Relaxed structures from a DFT study of the aqueous cleavage of the Si-O bond of Si(OSiH3)2F-OSiH3 (a cluster model of SiO2) by OH⁻ with N(CH3)4⁺; 3 further explicit waters, its parts already together

They can include metastable forms and fragments. Learned potentials proposed many of the starting structures.

The reactants' complex (4 C, 1 F, 28 H, 1 N, 7 O and 4 Si atoms, singlet), relaxed in B3LYP-D4 in a continuum of water:
45
pbc="F F F"
F -4.031 -1.164 1.201
Si -2.47 -0.789 1.211
O -1.975 -0.784 2.736
Si -1.217 -1.434 4.054
O -1.688 -1.873 0.335
Si -1.347 -2.972 -0.847
O -2.325 0.681 0.56
Si -2.311 2.321 0.836
O -0.122 1.026 -3.741
C 1.455 1.002 1.805
N 1.958 0.165 0.669
C 3.391 0.506 0.395
C 1.851 -1.285 1.031
C 1.141 0.439 -0.558
O -2.245 0.191 -2.442
O 0.468 3.339 -2.687
O 1.478 -1.031 -3.885
H -0.414 -2.603 3.63
H -0.342 -0.395 4.638
H -2.248 -1.847 5.033
H -0.243 -2.45 -1.679
H -2.554 -3.205 -1.671
H -0.929 -4.23 -0.188
H -1.406 2.924 -0.164
H -3.686 2.844 0.673
H -1.818 2.58 2.207
H -0.442 1.206 -4.637
H 2.076 0.804 2.687
H 1.52 2.058 1.517
H 0.415 0.727 2.008
H 3.741 -0.112 -0.441
H 3.978 0.297 1.297
H 3.453 1.569 0.135
H 2.229 -1.882 0.193
H 2.449 -1.464 1.932
H 0.799 -1.52 1.219
H 1.519 -0.183 -1.376
H 1.235 1.501 -0.811
H 0.096 0.193 -0.348
H -2.101 0.391 -1.505
H -1.414 0.517 -2.922
H -0.106 3.418 -1.912
H 0.232 2.435 -3.094
H 1.107 -1.681 -3.271
H 0.848 -0.232 -3.826

The products' complex (4 C, 1 F, 28 H, 1 N, 7 O and 4 Si atoms, singlet), relaxed in B3LYP-D4 in a continuum of water:
45
pbc="F F F"
F 0.054 -0.651 -4.25
Si 0.148 -0.199 -2.689
O -0.31 1.368 -2.679
Si 0.152 2.934 -2.879
O 1.742 -0.238 -2.352
Si 3.138 -1.018 -1.993
O -2.622 0.01 -0.463
Si -3.042 1.577 -0.736
O -0.768 -1.1 -1.782
C 1.148 -0.857 1.379
N 0.908 0.529 1.898
C -0.513 0.645 2.36
C 1.157 1.521 0.803
C 1.834 0.803 3.044
O -1.322 -3.61 1.658
O -0.047 -3.453 -0.825
O -3.233 -1.544 1.68
H 0.883 3.404 -1.679
H 1.032 3.059 -4.067
H -1.067 3.752 -3.071
H 3.886 -1.299 -3.242
H 2.853 -2.295 -1.294
H 3.95 -0.146 -1.114
H -3.402 1.815 -2.157
H -1.961 2.524 -0.358
H -4.225 1.852 0.116
H -1.86 -0.433 -1.002
H 0.5 -1.02 0.512
H 0.91 -1.573 2.174
H 2.202 -0.943 1.094
H -0.68 1.668 2.718
H -0.677 -0.077 3.168
H -1.17 0.423 1.513
H 0.451 1.322 -0.008
H 1 2.53 1.202
H 2.188 1.403 0.45
H 1.646 0.06 3.828
H 2.866 0.725 2.683
H 1.635 1.814 3.419
H -0.868 -3.547 0.787
H -1.982 -2.882 1.652
H 0.912 -3.407 -0.696
H -0.296 -2.557 -1.202
H -4.105 -1.926 1.502
H -3.045 -0.965 0.899

An intermediate (4 C, 1 F, 28 H, 1 N, 7 O and 4 Si atoms, singlet), relaxed in B3LYP-D4 in a continuum of water:
45
pbc="F F F"
F 0.144 -0.046 3.236
Si 0.879 0.132 1.632
O 0.214 -1.329 1.185
Si -0.654 -2.485 1.964
O -0.006 1.534 1.41
Si -1.041 2.393 2.354
O 1.643 0.299 0.074
Si 2.114 1.633 -0.749
O 2.032 -2.028 -1.283
C -2.184 1.655 -1.664
N -2.409 0.173 -1.677
C -1.12 -0.524 -1.996
C -3.434 -0.169 -2.716
C -2.896 -0.268 -0.331
O 4.807 0.152 1.169
O 4.759 -2.02 -0.601
O 2.384 0.187 2.388
H -1.967 -1.978 2.433
H 0.09 -3.052 3.116
H -0.897 -3.57 0.98
H -1.455 3.578 1.561
H -2.257 1.614 2.695
H -0.393 2.865 3.603
H 3.14 1.218 -1.739
H 2.706 2.662 0.145
H 0.99 2.255 -1.492
H 1.53 -2.732 -0.847
H -3.134 2.149 -1.428
H -1.827 1.962 -2.654
H -1.432 1.884 -0.901
H -1.298 -1.606 -1.986
H -0.381 -0.255 -1.237
H -0.787 -0.2 -2.989
H -3.063 0.162 -3.693
H -3.583 -1.256 -2.712
H -4.369 0.346 -2.467
H -2.133 -0.012 0.411
H -3.056 -1.352 -0.356
H -3.834 0.254 -0.109
H 5.473 0.052 1.865
H 1.817 -1.213 -0.765
H 3.811 -2.079 -0.856
H 3.938 0.165 1.643
H 4.792 -1.266 0.03
H 2.344 0.113 3.352
